Relaxed crystal structures

Na2Zn16Al (R3m), relaxed in r2SCAN:
{"group": "R3m", "cell": {"a": 8.951, "c": 12.958}, "sites": [["Na", "3a", 0, 0, 0], ["Na", "3a", 0, 0, 0.313], ["Zn", "3a", 0, 0, 0.5522], ["Zn", "9b", 0.1646, 0.8354, 0.1429], ["Zn", "9b", 0.1661, 0.8339, 0.4887], ["Zn", "9b", 0.1687, 0.8313, 0.8348], ["Zn", "18c", 0.0317, 0.3649, 0.3218], ["Al", "3a", 0, 0, 0.7534]]}

NaAg6Al6 (Immm), relaxed in r2SCAN:
{"group": "Immm", "cell": {"a": 5.356, "b": 9.039, "c": 9.385}, "sites": [["Na", "2a", 0, 0, 0], ["Ag", "4g", 0, 0.3351, 0], ["Ag", "4i", 0, 0, 0.3451], ["Ag", "4j", 0.5, 0, 0.1942], ["Al", "4h", 0, 0.2699, 0.5], ["Al", "8k", 0.25, 0.25, 0.25]]}

Na4Au3Al (I4/mcm), relaxed in r2SCAN:
{"group": "I4/mcm", "cell": {"a": 11.274, "c": 5.499}, "sites": [["Na", "16k", 0.0909, 0.2202, 0], ["Au", "4a", 0, 0, 0.25], ["Au", "8h", 0.1357, 0.6357, 0], ["Al", "4b", 0, 0.5, 0.25]]}

Na4Au3Al (R3m), relaxed in r2SCAN:
{"group": "R3m", "cell": {"a": 4.796, "c": 23.64}, "sites": [["Al", "3a", 0, 0, 0], ["Au", "3a", 0, 0, 0.1134], ["Au", "3a", 0, 0, 0.5019], ["Au", "3a", 0, 0, 0.6369], ["Na", "3a", 0, 0, 0.2477], ["Na", "3a", 0, 0, 0.3789], ["Na", "3a", 0, 0, 0.7566], ["Na", "3a", 0, 0, 0.8745]]}

NaCu3Al9 (C2/m), relaxed in r2SCAN:
{"group": "C2/m", "cell": {"a": 5.049, "b": 12.732, "c": 6.767, "beta": 110.96}, "sites": [["Na", "2a", 0, 0, 0], ["Cu", "2d", 0, 0.5, 0.5], ["Cu", "4e", 0.25, 0.25, 0], ["Al", "2c", 0, 0, 0.5], ["Al", "8j", 0.0998, 0.3889, 0.214], ["Al", "8j", 0.168, 0.1784, 0.3432]]}
